Relaxed point defects in SrTi2O5 (Cmcm)

Each is one defect in a periodic cell, named by the atoms that it adds and removes. Nearby atoms may have rearranged, and its site needn't be the most stable one. Unless it was free, the lattice is the bulk crystal's, which may come from another functional.

One interstitial Ti atom (O50Sr10Ti21, charge +3, atomic moments summing to 0.9 μB), relaxed in HSE06:
81
Lattice="0 0 -10.0269 0 10.0517 0 9.6823 5.0259 0" pbc="T T T"
O 9.617 13.263 -9.761
O 7.73 8.285 -9.682
O 1.939 3.336 -9.627
O 5.795 3.265 -9.649
Ti 3.861 3.526 -9.505
O 3.929 8.228 -9.476
Ti 1.892 8.619 -9.511
Ti 5.864 8.662 -9.52
Ti 9.617 8.658 -9.496
Ti 7.811 13.669 -9.52
O 7.776 5.425 -8.981
O 9.653 10.478 -8.975
O 5.815 10.413 -8.906
O 1.934 10.48 -8.896
O 3.884 5.772 -8.781
O 3.88 3.315 -7.521
Sr 5.923 5.049 -7.538
Sr 1.823 5.081 -7.53
Sr 9.638 5.862 -7.523
Ti 3.889 7.251 -7.518
O 2.158 7.896 -7.479
O 5.623 7.948 -7.493
O 9.674 8.285 -7.512
Sr 3.875 10.875 -7.49
Sr 7.787 10.874 -7.527
O 7.735 13.291 -7.504
O 3.888 5.778 -6.263
O 1.899 10.368 -6.171
O 7.754 5.437 -6.081
O 5.849 10.399 -6.135
O 9.659 10.47 -6.077
Ti 3.869 3.52 -5.557
Ti 9.623 8.64 -5.575
Ti 7.811 13.667 -5.584
O 3.878 8.248 -5.525
Ti 1.868 8.679 -5.533
Ti 5.877 8.658 -5.511
O 1.938 3.287 -5.421
O 5.804 3.285 -5.384
O 0.007 8.273 -5.346
O 7.731 8.288 -5.339
O 3.878 11.828 -4.823
O 0.001 1.743 -4.717
O 7.724 11.791 -4.681
O 1.933 6.787 -4.538
O 5.815 6.802 -4.542
Ti 1.864 1.435 -4.399
Ti 0.054 6.373 -4.397
Ti 7.708 6.378 -4.389
Ti 3.868 6.507 -4.384
Ti 5.88 11.457 -4.441
O 3.862 4.668 -4.042
O 0.03 4.56 -3.9
O 7.726 4.571 -3.899
O 1.944 9.62 -3.921
O 5.778 9.614 -3.911
O 1.997 1.857 -2.629
Sr 1.964 4.309 -2.487
Sr 5.772 4.274 -2.535
O 7.833 6.82 -2.51
O 3.874 6.929 -2.5
Sr 7.754 9.287 -2.517
Sr 3.847 9.514 -2.501
O 5.741 11.839 -2.53
O 9.601 11.821 -2.511
Sr 9.665 14.279 -2.512
O 0.004 4.558 -1.121
O 7.698 4.572 -1.14
O 5.784 9.608 -1.1
O 1.902 9.702 -1.126
O 3.895 4.676 -0.981
Ti 0.041 6.398 -0.624
Ti 7.708 6.389 -0.627
Ti 3.886 6.513 -0.63
Ti 5.867 11.449 -0.569
Ti 1.863 1.35 -0.473
O 1.93 6.775 -0.46
O 5.829 6.803 -0.466
O 7.69 11.761 -0.362
O 0.003 1.766 -0.324
O 3.86 11.856 -0.275

One interstitial Ti atom (O50Sr10Ti21, charge +2, atomic moments summing to 1.8 μB), relaxed in HSE06:
81
Lattice="0 0 -10.0269 0 10.0517 0 9.6823 5.0259 0" pbc="T T T"
Ti 1.937 5.024 -10.014
O 5.835 3.348 -9.737
O 3.879 8.279 -9.688
O 7.721 8.363 -9.727
O 9.679 13.31 -9.693
O 1.939 3.157 -9.468
Ti 1.936 8.682 -9.371
Ti 5.791 8.693 -9.394
Ti 7.764 13.71 -9.385
Ti 3.965 3.503 -9.326
Ti 9.591 8.536 -9.33
O 0.234 5.434 -8.917
O 3.642 5.433 -8.918
O 7.785 5.445 -8.909
O 1.932 10.447 -8.904
O 5.764 10.469 -8.909
Sr 7.789 10.807 -7.652
Sr 5.766 5.786 -7.646
O 3.998 3.172 -7.501
O 1.94 8.236 -7.499
O 5.8 8.233 -7.515
O 9.56 8.205 -7.498
O 7.762 13.254 -7.526
Sr 9.675 5.733 -7.448
Sr 3.878 10.75 -7.449
Sr 1.935 5.821 -7.149
O 3.987 5.444 -6.089
O 7.677 5.442 -6.114
O 1.935 10.469 -6.095
O 5.879 10.472 -6.112
O 9.564 10.474 -6.088
Ti 3.966 3.611 -5.55
Ti 9.6 8.638 -5.552
Ti 5.854 8.679 -5.607
Ti 7.709 13.713 -5.598
Ti 1.939 8.654 -5.541
O 5.827 3.239 -5.364
O 7.733 8.264 -5.354
O 1.935 3.319 -5.314
O 3.881 8.312 -5.311
O 9.676 13.335 -5.313
O 1.94 6.73 -4.689
O 9.677 6.767 -4.692
O 3.882 11.795 -4.69
O 5.826 6.816 -4.645
O 7.731 11.842 -4.637
Ti 1.935 1.4 -4.461
Ti 3.958 6.44 -4.452
Ti 9.591 11.467 -4.453
Ti 7.705 6.4 -4.396
Ti 5.85 11.418 -4.406
O 3.992 4.606 -3.916
O 7.681 4.607 -3.89
O 1.94 9.634 -3.908
O 5.881 9.637 -3.89
O 9.57 9.635 -3.915
Sr 1.939 4.235 -2.854
Sr 3.881 9.346 -2.555
Sr 9.68 14.38 -2.553
O 1.933 1.818 -2.506
O 7.759 6.847 -2.49
O 3.997 6.874 -2.504
O 5.796 11.878 -2.478
O 9.557 11.908 -2.502
Sr 5.769 4.271 -2.355
Sr 7.793 9.292 -2.357
O 0.23 4.62 -1.085
O 3.642 4.619 -1.085
O 7.792 4.611 -1.096
O 5.772 9.635 -1.097
O 1.943 9.658 -1.1
Ti 3.967 6.541 -0.674
Ti 9.591 11.575 -0.677
Ti 1.938 1.369 -0.632
Ti 7.766 6.388 -0.61
Ti 5.794 11.422 -0.621
O 1.936 6.892 -0.534
O 5.835 6.715 -0.28
O 9.678 6.797 -0.317
O 7.721 11.733 -0.268
O 3.879 11.82 -0.312

One Sr vacancy (O50Sr9Ti20, charge -2), relaxed in r2SCAN:
79
Lattice="0 0 -10.0269 0 10.0517 0 9.6823 5.0259 0" pbc="T T T"
O 1.942 3.278 -9.681
O 5.824 3.302 -9.712
O 0.001 8.267 -9.694
O 3.859 8.332 -9.703
O 7.745 8.302 -9.678
Ti 0.003 3.555 -9.388
Ti 3.909 3.638 -9.449
Ti 1.868 8.721 -9.37
Ti 5.778 8.656 -9.45
Ti 7.817 13.737 -9.369
O 3.901 5.465 -8.919
O 7.81 5.454 -8.905
O 9.681 10.448 -8.923
O 1.865 10.479 -8.901
O 5.779 10.486 -8.92
O 0.006 3.229 -7.523
O 3.894 3.225 -7.522
Sr 1.943 5.692 -7.522
Sr 5.868 5.813 -7.521
O 2 8.144 -7.516
O 5.794 8.252 -7.522
Sr 7.736 10.715 -7.522
Sr 3.811 10.837 -7.525
O 7.686 13.168 -7.526
O 3.9 5.464 -6.124
O 7.813 5.454 -6.144
O 9.68 10.448 -6.121
O 1.869 10.481 -6.14
O 5.777 10.488 -6.125
Ti 0.004 3.555 -5.656
Ti 1.869 8.71 -5.674
Ti 7.818 13.75 -5.675
Ti 3.91 3.638 -5.592
Ti 5.779 8.656 -5.593
O 1.942 3.281 -5.366
O 7.744 8.303 -5.364
O 5.826 3.302 -5.337
O 0 8.269 -5.347
O 3.861 8.332 -5.335
O 1.938 6.749 -4.678
O 5.809 6.773 -4.728
O 3.873 11.804 -4.718
O 7.747 11.765 -4.671
Ti 1.916 1.385 -4.454
O 0.002 1.783 -4.546
Ti 7.762 6.416 -4.438
Ti 3.842 6.456 -4.435
Ti 9.679 11.398 -4.426
Ti 5.839 11.473 -4.438
O 0.004 4.576 -3.914
O 3.867 4.621 -3.905
O 7.764 4.598 -3.916
O 1.922 9.628 -3.917
O 5.822 9.638 -3.908
O 2.031 1.809 -2.498
Sr 1.931 4.25 -2.509
Sr 5.823 4.34 -2.505
O 7.648 6.838 -2.518
O 3.905 6.894 -2.509
Sr 0.004 9.273 -2.512
Sr 7.757 9.28 -2.508
Sr 3.864 9.378 -2.509
O 5.777 11.908 -2.508
O 9.681 11.854 -2.51
O 0.003 4.576 -1.104
O 3.866 4.621 -1.11
O 7.77 4.6 -1.101
O 1.921 9.623 -1.099
O 5.822 9.637 -1.109
Ti 1.919 1.392 -0.578
Ti 0.004 6.372 -0.59
Ti 7.767 6.41 -0.565
Ti 3.843 6.456 -0.583
Ti 5.838 11.473 -0.58
O -0.001 1.782 -0.472
O 1.937 6.742 -0.345
O 5.811 6.773 -0.297
O 3.875 11.8 -0.295
O 7.748 11.771 -0.343

One Sr vacancy (O50Sr9Ti20), loosely relaxed in r2SCAN:
79
Lattice="0 0 -10.0269 0 10.0517 0 9.6823 5.0259 0" pbc="T T T"
O 5.861 3.311 -9.73
O 3.853 8.295 -9.68
O 7.72 8.314 -9.689
O 9.68 13.246 -9.702
O 1.937 3.289 -9.603
Ti 3.992 3.66 -9.458
Ti 9.623 8.606 -9.396
Ti 5.78 8.663 -9.441
Ti 7.836 13.757 -9.362
Ti 1.879 8.47 -9.285
O 3.927 5.488 -8.925
O 7.821 5.462 -8.91
O 5.805 10.486 -8.93
O 9.677 10.47 -8.932
O 1.704 10.167 -8.261
O 3.949 3.283 -7.522
Sr 1.957 5.298 -7.519
Sr 5.884 5.835 -7.521
O 1.952 7.782 -7.522
O 5.784 8.266 -7.522
O 9.637 8.303 -7.521
Sr 7.753 10.74 -7.524
Sr 3.899 10.92 -7.52
O 7.696 13.186 -7.525
O 1.704 10.165 -6.78
O 3.928 5.487 -6.118
O 7.823 5.461 -6.135
O 5.808 10.485 -6.113
O 9.673 10.47 -6.111
Ti 1.879 8.469 -5.756
Ti 7.836 13.767 -5.68
Ti 3.995 3.659 -5.582
Ti 9.623 8.606 -5.646
Ti 5.782 8.663 -5.601
O 1.937 3.291 -5.439
O 3.853 8.294 -5.363
O 7.72 8.313 -5.352
O 5.863 3.308 -5.316
O 9.679 13.246 -5.339
O 3.854 11.816 -4.809
O 1.949 6.76 -4.661
O 5.832 6.767 -4.689
O 0.023 1.815 -4.568
O 7.722 11.732 -4.598
Ti 3.911 6.452 -4.458
Ti 1.924 1.649 -4.351
Ti 7.781 6.402 -4.422
Ti 5.82 11.449 -4.416
Ti 9.609 11.396 -4.433
O 1.928 9.854 -4.264
O 3.895 4.6 -3.911
O 7.842 4.596 -3.898
O 5.732 9.628 -3.892
O 9.667 9.592 -3.91
O 2.047 2.03 -2.509
Sr 5.861 4.314 -2.504
Sr 1.936 4.726 -2.51
O 0.077 6.833 -2.507
O 7.695 6.829 -2.513
O 3.854 6.876 -2.508
Sr 0.11 9.29 -2.508
Sr 7.717 9.266 -2.508
Sr 3.766 9.352 -2.505
O 5.69 11.896 -2.507
O 3.891 4.602 -1.104
O 7.846 4.599 -1.117
O 5.735 9.629 -1.123
O 9.667 9.593 -1.106
O 1.926 9.856 -0.751
Ti 1.926 1.649 -0.668
Ti 7.783 6.399 -0.582
Ti 3.91 6.452 -0.56
Ti 9.612 11.397 -0.583
Ti 5.818 11.451 -0.6
O 0.022 1.817 -0.45
O 1.947 6.761 -0.355
O 7.723 11.739 -0.408
O 5.832 6.767 -0.332
O 3.853 11.815 -0.209

One Sr vacancy (O50Sr9Ti20, charge +2, atomic moments summing to 1.7 μB), loosely relaxed in r2SCAN:
79
Lattice="0 0 -10.0269 0 10.0517 0 9.6823 5.0259 0" pbc="T T T"
O 5.852 3.291 -9.715
O 0.002 8.203 -9.684
O 3.868 8.265 -9.686
O 7.71 8.31 -9.69
O 1.918 3.29 -9.626
Ti 3.996 3.625 -9.409
Ti 1.911 8.349 -9.446
Ti 9.603 8.638 -9.394
Ti 5.793 8.658 -9.437
Ti 7.818 13.747 -9.358
O 3.934 5.443 -8.894
O 7.844 5.446 -8.905
O 5.747 10.476 -8.916
O 9.66 10.487 -8.935
O 0.906 0.675 -8.161
O 3.886 3.137 -7.519
Sr 1.937 5.436 -7.519
Sr 5.911 5.845 -7.518
O 2.034 8.283 -7.515
O 5.77 8.265 -7.519
O 9.638 8.325 -7.519
Sr 3.836 10.702 -7.518
Sr 7.719 10.742 -7.521
O 7.698 13.181 -7.519
O 0.834 0.74 -6.938
O 3.934 5.443 -6.144
O 7.848 5.446 -6.134
O 5.748 10.477 -6.123
O 9.658 10.488 -6.104
Ti 7.821 13.745 -5.682
Ti 3.999 3.625 -5.629
Ti 1.913 8.344 -5.593
Ti 9.602 8.637 -5.647
Ti 5.795 8.658 -5.6
O 1.918 3.292 -5.413
O 0.003 8.204 -5.351
O 5.853 3.292 -5.326
O 3.871 8.264 -5.345
O 7.71 8.309 -5.35
O 3.824 11.792 -4.827
O 1.957 6.717 -4.695
O 5.848 6.726 -4.692
O 7.687 11.715 -4.588
O 0.019 1.819 -4.54
Ti 3.992 6.382 -4.44
Ti 7.798 6.377 -4.419
O 1.933 9.859 -4.407
Ti 5.775 11.428 -4.415
Ti 9.532 11.392 -4.404
Ti 1.92 1.701 -4.33
O 3.902 4.573 -3.914
O 7.839 4.575 -3.9
O 5.733 9.61 -3.895
O 9.642 9.604 -3.897
O 2.06 2.024 -2.505
Sr 5.867 4.249 -2.504
Sr 1.936 4.749 -2.507
O 7.709 6.796 -2.505
O 0.094 6.884 -2.505
O 3.849 6.854 -2.505
Sr 7.699 9.222 -2.503
Sr 0.099 9.348 -2.51
Sr 3.778 9.344 -2.51
O 5.626 11.856 -2.506
O 3.9 4.575 -1.097
O 7.843 4.574 -1.113
O 5.728 9.608 -1.117
O 9.644 9.604 -1.115
Ti 1.922 1.696 -0.681
Ti 3.991 6.383 -0.572
Ti 7.798 6.377 -0.593
O 1.932 9.851 -0.624
Ti 5.773 11.426 -0.597
Ti 9.531 11.394 -0.609
O 0.019 1.817 -0.468
O 7.686 11.71 -0.424
O 1.957 6.722 -0.314
O 5.846 6.728 -0.321
O 3.822 11.789 -0.184

One Sr vacancy (O50Sr9Ti20, charge -1, atomic moments summing to 0.9 μB), loosely relaxed in r2SCAN:
79
Lattice="0 0 -10.0269 0 10.0517 0 9.6823 5.0259 0" pbc="T T T"
O 5.865 3.316 -9.716
O 3.857 8.296 -9.685
O 7.714 8.322 -9.688
O 9.68 13.246 -9.7
O 1.935 3.297 -9.589
Ti 3.984 3.652 -9.464
Ti 9.625 8.603 -9.399
Ti 5.777 8.663 -9.44
Ti 7.833 13.757 -9.363
Ti 1.877 8.473 -9.281
O 3.921 5.486 -8.924
O 7.814 5.457 -8.906
O 5.814 10.48 -8.924
O 9.678 10.468 -8.933
O 1.719 10.166 -8.265
O 3.953 3.282 -7.522
Sr 1.953 5.292 -7.519
Sr 5.879 5.826 -7.522
O 1.962 7.77 -7.52
O 5.774 8.253 -7.522
O 9.625 8.303 -7.521
Sr 7.759 10.731 -7.523
Sr 3.905 10.922 -7.52
O 7.7 13.175 -7.523
O 1.721 10.166 -6.773
O 3.922 5.485 -6.117
O 7.814 5.456 -6.139
O 5.817 10.478 -6.119
O 9.675 10.469 -6.11
Ti 1.879 8.471 -5.758
Ti 7.835 13.764 -5.68
Ti 3.987 3.651 -5.577
Ti 9.626 8.602 -5.641
Ti 5.78 8.662 -5.601
O 1.936 3.301 -5.454
O 3.856 8.294 -5.359
O 7.714 8.321 -5.355
O 5.867 3.315 -5.326
O 9.679 13.246 -5.341
O 3.869 11.823 -4.806
O 5.826 6.763 -4.692
O 0.006 1.82 -4.575
O 1.948 6.753 -4.648
O 7.727 11.739 -4.597
Ti 3.909 6.454 -4.459
Ti 1.926 1.636 -4.355
Ti 7.788 6.408 -4.422
Ti 9.607 11.404 -4.435
Ti 5.811 11.456 -4.416
O 1.927 9.837 -4.241
O 3.897 4.599 -3.909
O 7.845 4.6 -3.897
O 5.73 9.63 -3.89
O 9.665 9.592 -3.91
O 2.043 2.031 -2.511
Sr 5.867 4.322 -2.507
Sr 1.936 4.715 -2.51
O 0.073 6.837 -2.508
O 7.685 6.846 -2.512
O 3.86 6.875 -2.508
Sr 0.11 9.295 -2.508
Sr 7.714 9.284 -2.507
Sr 3.766 9.351 -2.506
O 5.711 11.908 -2.507
O 3.894 4.599 -1.106
O 7.846 4.6 -1.119
O 5.732 9.632 -1.124
O 9.666 9.593 -1.107
O 1.928 9.842 -0.77
Ti 1.927 1.639 -0.668
Ti 7.791 6.405 -0.587
Ti 3.908 6.454 -0.556
Ti 9.612 11.404 -0.583
Ti 5.811 11.458 -0.6
O 0.004 1.821 -0.446
O 1.947 6.755 -0.37
O 7.728 11.745 -0.413
O 5.826 6.764 -0.325
O 3.868 11.824 -0.212

One Sr vacancy (O50Sr9Ti20, charge +1, atomic moments summing to 0.8 μB), loosely relaxed in r2SCAN:
79
Lattice="0 0 -10.0269 0 10.0517 0 9.6823 5.0259 0" pbc="T T T"
O 1.908 3.259 -9.67
O 5.837 3.28 -9.709
O 7.75 8.292 -9.72
O 0.017 8.215 -9.649
O 3.839 8.296 -9.6
Ti 9.646 8.623 -9.562
Ti 1.888 8.664 -9.478
Ti 3.932 3.596 -9.414
Ti 5.754 8.639 -9.436
Ti 7.808 13.72 -9.368
O 3.896 5.424 -8.874
O 7.808 5.431 -8.925
O 9.674 10.429 -8.941
O 1.854 10.471 -8.875
O 5.743 10.477 -8.899
O 0.021 2.052 -7.972
O 3.855 3.119 -7.525
Sr 1.925 5.654 -7.523
Sr 5.891 5.814 -7.519
O 5.819 8.244 -7.505
O 9.623 8.311 -7.468
Sr 7.722 10.721 -7.531
O 7.725 13.157 -7.522
O 2.007 8.236 -7.4
Sr 3.795 10.682 -7.436
O 7.874 5.439 -6.151
O 3.909 5.42 -6.136
O 5.794 10.453 -6.111
O 9.656 10.39 -6.045
Ti 7.821 13.746 -5.694
Ti 3.994 3.622 -5.65
Ti 1.941 8.325 -5.589
Ti 5.812 8.642 -5.592
O 5.854 3.278 -5.384
O 1.905 3.295 -5.335
O 0.003 8.19 -5.264
O 3.893 8.264 -5.283
O 7.746 8.273 -5.323
Ti 9.636 8.66 -5.316
O 3.862 11.779 -4.831
O 1.959 6.674 -4.684
O 5.836 6.708 -4.744
O 7.72 11.72 -4.621
O 0.009 1.778 -4.454
O 1.944 9.864 -4.478
Ti 3.974 6.354 -4.385
Ti 7.753 6.362 -4.422
Ti 5.807 11.436 -4.415
Ti 9.556 11.454 -4.356
Ti 1.968 1.665 -4.271
O 3.93 4.544 -3.899
O 7.749 4.557 -3.926
O 5.818 9.605 -3.902
O 9.635 9.603 -3.755
Sr 3.816 9.344 -2.632
Sr 0.066 9.418 -2.645
O 2.124 1.891 -2.514
O 3.871 6.838 -2.512
O 7.583 6.776 -2.516
O 0.053 6.904 -2.506
O 5.706 11.845 -2.519
Sr 5.868 4.253 -2.444
Sr 1.99 4.475 -2.439
Sr 7.657 9.216 -2.401
O 7.869 4.544 -1.119
O 3.909 4.6 -1.067
O 1.942 9.614 -1.107
O 5.687 9.598 -1.095
O 9.671 9.614 -1.131
O 0.016 1.745 -0.656
Ti 7.807 6.347 -0.605
Ti 5.775 11.425 -0.558
Ti 9.634 11.455 -0.568
Ti 3.899 6.409 -0.516
Ti 1.913 1.399 -0.432
O 7.731 11.723 -0.37
O 1.947 6.756 -0.313
O 5.8 6.762 -0.267
O 3.854 11.8 -0.265

One Sr vacancy (O50Sr9Ti20, charge +2, atomic moments summing to 1.7 μB), loosely relaxed in HSE06:
79
Lattice="0 0 -10.0269 0 10.0517 0 9.6823 5.0259 0" pbc="T T T"
O 5.851 3.277 -9.714
O 0.001 8.197 -9.693
O 3.878 8.257 -9.692
O 7.714 8.295 -9.691
O 1.912 3.273 -9.634
Ti 4.007 3.624 -9.414
Ti 1.915 8.349 -9.443
Ti 9.598 8.643 -9.393
Ti 5.799 8.665 -9.436
Ti 7.823 13.758 -9.357
O 3.931 5.433 -8.904
O 7.82 5.439 -8.917
O 5.755 10.475 -8.924
O 9.656 10.481 -8.942
O 0.869 0.684 -8.137
O 3.882 3.147 -7.52
Sr 1.938 5.436 -7.518
Sr 5.897 5.859 -7.519
O 2.034 8.284 -7.516
O 5.77 8.281 -7.519
O 9.647 8.346 -7.52
Sr 3.85 10.719 -7.52
Sr 7.719 10.766 -7.522
O 7.711 13.199 -7.519
O 0.8 0.739 -6.932
O 3.933 5.433 -6.135
O 7.82 5.439 -6.121
O 5.756 10.475 -6.116
O 9.653 10.481 -6.098
Ti 7.824 13.756 -5.683
Ti 4.009 3.624 -5.624
Ti 1.916 8.345 -5.598
Ti 9.596 8.642 -5.648
Ti 5.801 8.666 -5.602
O 1.911 3.274 -5.406
O 5.852 3.278 -5.327
O 0.002 8.198 -5.344
O 3.879 8.256 -5.341
O 7.714 8.295 -5.349
O 3.828 11.807 -4.807
O 1.962 6.735 -4.703
O 5.848 6.737 -4.691
O 7.688 11.723 -4.573
O 0.014 1.819 -4.536
Ti 4.004 6.38 -4.441
Ti 7.797 6.367 -4.405
O 1.935 9.864 -4.428
Ti 5.777 11.42 -4.406
Ti 9.522 11.389 -4.402
Ti 1.912 1.696 -4.333
O 3.904 4.582 -3.918
O 7.846 4.58 -3.9
O 5.736 9.614 -3.9
O 9.645 9.614 -3.902
O 2.04 1.995 -2.506
Sr 5.871 4.236 -2.504
Sr 1.939 4.741 -2.507
O 3.843 6.844 -2.505
O 7.695 6.791 -2.505
O 0.108 6.871 -2.505
Sr 7.7 9.215 -2.505
Sr 0.091 9.325 -2.509
Sr 3.799 9.323 -2.509
O 5.64 11.846 -2.506
O 3.903 4.583 -1.093
O 7.849 4.579 -1.112
O 5.733 9.613 -1.113
O 9.647 9.614 -1.111
Ti 1.914 1.693 -0.681
Ti 4.004 6.381 -0.572
Ti 7.798 6.367 -0.607
O 1.935 9.857 -0.601
Ti 5.777 11.419 -0.607
Ti 9.522 11.391 -0.612
O 0.015 1.817 -0.473
O 7.688 11.72 -0.44
O 1.962 6.74 -0.308
O 5.846 6.738 -0.321
O 3.827 11.804 -0.205

One Sr vacancy (O50Sr9Ti20, charge +1, atomic moments summing to 0.8 μB), relaxed in HSE06:
79
Lattice="0 0 -10.0269 0 10.0517 0 9.6823 5.0259 0" pbc="T T T"
O 1.908 3.243 -9.682
O 5.834 3.27 -9.715
O 0.021 8.219 -9.655
O 7.756 8.28 -9.733
O 3.843 8.288 -9.606
Ti 9.647 8.62 -9.572
Ti 1.897 8.662 -9.497
Ti 3.942 3.598 -9.421
Ti 5.753 8.635 -9.438
Ti 7.808 13.731 -9.367
O 9.674 10.425 -8.951
O 3.894 5.418 -8.888
O 7.767 5.422 -8.938
O 1.899 10.454 -8.895
O 5.752 10.472 -8.91
O 0.033 2.057 -7.943
O 3.859 3.134 -7.526
Sr 1.927 5.665 -7.518
Sr 5.873 5.833 -7.518
O 5.819 8.256 -7.509
O 9.643 8.308 -7.476
Sr 7.727 10.741 -7.529
O 7.729 13.172 -7.526
O 1.997 8.233 -7.389
Sr 3.822 10.71 -7.438
O 3.908 5.41 -6.126
O 7.828 5.431 -6.136
O 5.804 10.451 -6.103
O 9.65 10.391 -6.04
Ti 7.813 13.757 -5.698
Ti 3.997 3.624 -5.64
Ti 1.942 8.329 -5.595
Ti 5.815 8.648 -5.589
O 5.85 3.27 -5.382
O 1.898 3.29 -5.31
O 3.904 8.254 -5.283
O 7.743 8.272 -5.315
Ti 9.629 8.67 -5.307
O 9.673 13.215 -5.261
O 3.867 11.792 -4.814
O 1.959 6.689 -4.695
O 5.834 6.723 -4.718
O 7.717 11.728 -4.605
O 9.681 6.801 -4.47
O 1.945 9.865 -4.494
Ti 3.974 6.357 -4.378
Ti 7.751 6.366 -4.405
Ti 5.809 11.432 -4.405
Ti 9.542 11.461 -4.361
Ti 1.958 1.654 -4.269
O 3.935 4.556 -3.899
O 7.754 4.571 -3.923
O 5.81 9.612 -3.904
O 9.631 9.605 -3.763
Sr 3.818 9.321 -2.629
Sr 0.067 9.388 -2.637
O 2.094 1.875 -2.526
O 3.863 6.833 -2.516
O 7.604 6.779 -2.512
O 0.041 6.882 -2.508
O 5.73 11.837 -2.518
Sr 5.865 4.236 -2.444
Sr 1.992 4.455 -2.445
Sr 7.655 9.217 -2.407
O 3.908 4.603 -1.066
O 7.871 4.552 -1.12
O 1.939 9.61 -1.109
O 5.69 9.606 -1.089
O 9.673 9.61 -1.124
O 0.016 1.727 -0.631
Ti 7.806 6.343 -0.613
Ti 5.781 11.423 -0.561
Ti 9.63 11.452 -0.56
Ti 3.898 6.401 -0.523
Ti 1.915 1.39 -0.422
O 7.737 11.73 -0.362
O 1.95 6.761 -0.312
O 5.794 6.776 -0.284
O 3.861 11.81 -0.283

One Sr vacancy (O50Sr9Ti20), loosely relaxed in HSE06:
79
Lattice="0 0 -10.0269 0 10.0517 0 9.6823 5.0259 0" pbc="T T T"
O 5.858 3.3 -9.728
O 3.857 8.287 -9.685
O 7.72 8.303 -9.692
O 9.681 13.247 -9.704
O 1.931 3.274 -9.611
Ti 3.996 3.656 -9.462
Ti 9.619 8.606 -9.392
Ti 5.784 8.673 -9.438
Ti 7.834 13.771 -9.363
Ti 1.88 8.464 -9.284
O 3.929 5.478 -8.931
O 7.802 5.457 -8.922
O 5.811 10.485 -8.937
O 9.67 10.462 -8.938
O 1.741 10.142 -8.242
O 3.936 3.288 -7.522
Sr 1.956 5.314 -7.52
Sr 5.874 5.849 -7.521
O 1.942 7.787 -7.522
O 5.785 8.277 -7.522
O 9.644 8.313 -7.521
Sr 7.753 10.773 -7.524
Sr 3.92 10.935 -7.52
O 7.706 13.21 -7.525
O 1.74 10.142 -6.799
O 3.929 5.477 -6.111
O 7.804 5.457 -6.122
O 5.814 10.483 -6.106
O 9.667 10.462 -6.105
Ti 1.879 8.463 -5.758
Ti 9.619 8.605 -5.651
Ti 7.834 13.779 -5.679
Ti 3.998 3.656 -5.579
Ti 5.786 8.672 -5.604
O 1.931 3.275 -5.432
O 3.856 8.286 -5.358
O 5.859 3.299 -5.317
O 7.72 8.301 -5.348
O 9.68 13.246 -5.338
O 3.856 11.83 -4.787
O 1.949 6.766 -4.683
O 5.829 6.779 -4.691
O 0.015 1.82 -4.571
O 7.725 11.739 -4.592
Ti 3.912 6.448 -4.461
Ti 7.774 6.403 -4.409
Ti 5.828 11.443 -4.409
Ti 9.604 11.389 -4.433
Ti 1.917 1.642 -4.343
O 1.925 9.862 -4.27
O 3.893 4.605 -3.917
O 7.841 4.608 -3.899
O 5.737 9.634 -3.897
O 9.669 9.6 -3.915
O 2.025 2.015 -2.509
Sr 5.857 4.3 -2.506
Sr 1.937 4.693 -2.509
O 0.088 6.828 -2.507
O 7.692 6.834 -2.513
O 3.84 6.865 -2.508
Sr 0.095 9.276 -2.509
Sr 3.782 9.336 -2.506
Sr 7.721 9.267 -2.508
O 5.709 11.89 -2.507
O 3.89 4.607 -1.099
O 7.843 4.61 -1.116
O 5.739 9.636 -1.119
O 9.669 9.601 -1.101
Ti 1.918 1.643 -0.675
O 1.924 9.864 -0.745
Ti 3.912 6.447 -0.556
Ti 7.776 6.398 -0.594
Ti 5.826 11.445 -0.607
Ti 9.608 11.39 -0.584
O 0.014 1.822 -0.447
O 7.725 11.745 -0.416
O 1.949 6.766 -0.333
O 5.829 6.78 -0.328
O 3.856 11.83 -0.232
